Relaxed structures: F-43m BeSe(110) on F-43m GaN(110)

3 cells of BeSe(110) on 4 of GaN(110), with [1-1-2] along [1-10]; the film is strained by +0.7% and +0.7% in the plane and −0.1% along its normal. The learned potential PET-MAD placed the film on the substrate, for up to three pairs of terminations. DFT then relaxed up to 6 Å on each side of the interface, with the rest of the substrate held and the rest of the film rigid, and the same atoms of each slab alone.

The interface (30 Be, 48 Ga, 48 N and 30 Se atoms), relaxed in r2SCAN+rVV10:
156
Lattice="6.359 0 0 0 8.993 0 0 0 50.4" pbc="T T F"
N 0.003 3.362 7.079
N 3.182 3.362 7.079
N 0.003 7.858 7.079
N 3.182 7.858 7.079
Ga 1.592 2.466 7.307
Ga 4.771 2.466 7.307
Ga 1.592 6.962 7.307
Ga 4.771 6.962 7.307
Ga 0.002 0.015 8.637
Ga 3.182 0.015 8.637
Ga 0.002 4.512 8.637
Ga 3.182 4.512 8.637
N 1.591 1.116 8.677
N 4.771 1.116 8.677
N 1.591 5.612 8.677
N 4.771 5.612 8.677
Ga 1.591 2.258 10.288
Ga 4.77 2.258 10.288
N 0.001 3.382 10.261
N 3.18 3.382 10.261
Ga 1.591 6.754 10.288
Ga 4.77 6.754 10.288
N 0.001 7.878 10.261
N 3.18 7.878 10.261
Ga 0 0 11.854
Ga 3.179 0 11.854
N 1.59 1.124 11.854
N 4.769 1.124 11.854
Ga 0 4.497 11.854
Ga 3.179 4.497 11.854
N 1.59 5.621 11.854
N 4.769 5.621 11.854
Ga 1.59 2.248 13.444
Ga 4.769 2.248 13.444
N 0 3.372 13.444
N 3.179 3.372 13.444
Ga 1.59 6.745 13.444
Ga 4.769 6.745 13.444
N 0 7.869 13.444
N 3.179 7.869 13.444
Ga 0 0 15.034
Ga 3.179 0 15.034
N 1.59 1.124 15.034
N 4.769 1.124 15.034
Ga 0 4.497 15.034
Ga 3.179 4.497 15.034
N 1.59 5.621 15.034
N 4.769 5.621 15.034
Ga 1.59 2.248 16.624
Ga 4.769 2.248 16.624
N 0 3.372 16.624
N 3.179 3.372 16.624
Ga 1.59 6.745 16.624
Ga 4.769 6.745 16.624
N 0 7.869 16.624
N 3.179 7.869 16.624
Ga 0 0 18.213
Ga 3.179 0 18.213
N 1.59 1.124 18.213
N 4.769 1.124 18.213
Ga 0 4.497 18.213
Ga 3.179 4.497 18.213
N 1.59 5.621 18.213
N 4.769 5.621 18.213
Ga 1.588 2.249 19.796
Ga 4.768 2.249 19.809
N 3.177 3.365 19.786
N 6.358 3.37 19.805
Ga 1.59 6.748 19.794
Ga 4.767 6.741 19.797
N 3.182 7.873 19.804
N 6.355 7.867 19.795
Ga 0 0.013 21.36
Ga 3.175 0.023 21.383
N 1.584 1.134 21.374
N 4.773 1.14 21.418
Ga 0.009 4.491 21.392
Ga 3.164 4.49 21.365
N 1.586 5.627 21.366
N 4.765 5.596 21.369
N 3.178 3.362 22.946
Ga 4.735 6.737 22.93
N 6.316 7.839 22.949
Ga 1.603 2.224 23.024
Ga 4.758 2.284 23.019
N 0.007 3.358 23.021
Ga 1.594 6.76 22.98
N 3.192 7.869 22.956
Ga 6.337 0.15 24.339
Ga 3.136 0.001 24.522
N 1.571 0.987 24.481
Ga 0.059 4.638 24.468
Ga 3.127 4.562 24.476
N 4.754 5.635 24.517
N 1.616 5.659 24.495
N 4.764 1.162 24.645
Be 4.978 6.37 25.911
Be 4.477 1.599 26.213
Se 2.772 2.983 26.307
Se 4.026 8.136 26.731
Se 6.323 5.024 27.039
Be 2.057 4.645 27.333
Se 5.303 2.148 28.596
Se 1.014 8.228 28.61
Be 5.277 4.362 28.82
Be 3.093 7.588 28.752
Se 3.245 5.359 28.907
Be 0.856 1.288 29.092
Be 4.27 1.47 30.492
Se 2.159 2.272 30.521
Be 0.035 7.522 30.476
Se 4.263 8.261 30.532
Be 2.089 4.517 30.597
Se 0.004 5.246 30.561
Be 1.071 1.503 32.354
Se 5.316 2.255 32.352
Be 5.311 4.501 32.354
Se 3.197 5.252 32.352
Be 3.191 7.498 32.354
Se 1.077 8.25 32.352
Be 4.251 1.503 34.174
Se 2.137 2.255 34.173
Be 2.131 4.501 34.174
Se 0.017 5.252 34.173
Be 0.011 7.498 34.174
Se 4.257 8.25 34.173
Be 1.071 1.503 35.994
Se 5.316 2.255 35.993
Be 5.311 4.501 35.994
Se 3.197 5.252 35.993
Be 3.191 7.498 35.994
Se 1.077 8.25 35.993
Be 4.251 1.503 37.814
Se 2.137 2.255 37.813
Be 2.131 4.501 37.814
Se 0.017 5.252 37.813
Be 0.011 7.498 37.814
Se 4.257 8.25 37.813
Be 1.069 1.499 39.609
Se 5.309 2.25 39.628
Be 5.308 4.497 39.609
Se 3.19 5.248 39.628
Be 3.188 7.495 39.609
Se 1.07 8.246 39.628
Se 2.142 2.257 41.435
Se 0.022 5.255 41.435
Se 4.261 8.252 41.435
Be 4.261 1.507 41.492
Be 2.142 4.505 41.492
Be 0.022 7.502 41.492
Be 0.77 1.286 42.813
Be 5.009 4.283 42.813
Be 2.889 7.281 42.813
Se 5.256 2.209 43.355
Se 3.136 5.207 43.355
Se 1.016 8.205 43.355

The strained slab of F-43m BeSe(110) alone (30 Be and 30 Se atoms), relaxed in r2SCAN+rVV10:
60
Lattice="6.359 0 0 0 8.993 0 0 0 30.24" pbc="T T F"
Se 2.08 2.226 6.842
Se 6.319 5.224 6.842
Se 4.2 8.222 6.842
Be 3.962 1.309 7.377
Be 1.842 4.306 7.377
Be 6.081 7.304 7.377
Be 1.076 1.517 8.701
Be 5.316 4.515 8.701
Be 3.196 7.512 8.701
Se 5.319 2.269 8.765
Se 3.2 5.267 8.764
Se 1.08 8.264 8.765
Be 4.247 1.511 10.593
Se 2.126 2.259 10.569
Be 2.127 4.508 10.593
Se 0.006 5.257 10.57
Be 0.007 7.506 10.593
Se 4.246 8.255 10.569
Be 1.071 1.515 12.391
Se 5.316 2.267 12.39
Be 5.31 4.513 12.391
Se 3.196 5.264 12.39
Be 3.19 7.51 12.391
Se 1.076 8.262 12.39
Be 4.25 1.515 14.212
Se 2.136 2.267 14.21
Be 2.13 4.513 14.212
Se 0.016 5.264 14.21
Be 0.011 7.51 14.212
Se 4.256 8.262 14.21
Be 1.071 1.515 16.032
Se 5.316 2.267 16.03
Be 5.31 4.513 16.032
Se 3.196 5.264 16.03
Be 3.19 7.51 16.032
Se 1.076 8.262 16.03
Be 4.25 1.515 17.852
Se 2.136 2.267 17.851
Be 2.13 4.513 17.852
Se 0.016 5.264 17.851
Be 0.011 7.51 17.852
Se 4.256 8.262 17.851
Be 1.068 1.511 19.647
Be 5.307 4.509 19.647
Be 3.187 7.506 19.647
Se 5.309 2.262 19.665
Se 3.189 5.26 19.665
Se 1.069 8.257 19.665
Be 4.261 1.519 21.529
Se 2.141 2.269 21.473
Be 2.141 4.516 21.529
Se 0.021 5.266 21.473
Be 0.021 7.514 21.529
Se 4.261 8.264 21.473
Be 0.769 1.298 22.851
Be 5.008 4.295 22.851
Be 2.889 7.293 22.851
Se 5.255 2.221 23.393
Se 3.135 5.219 23.393
Se 1.015 8.217 23.393
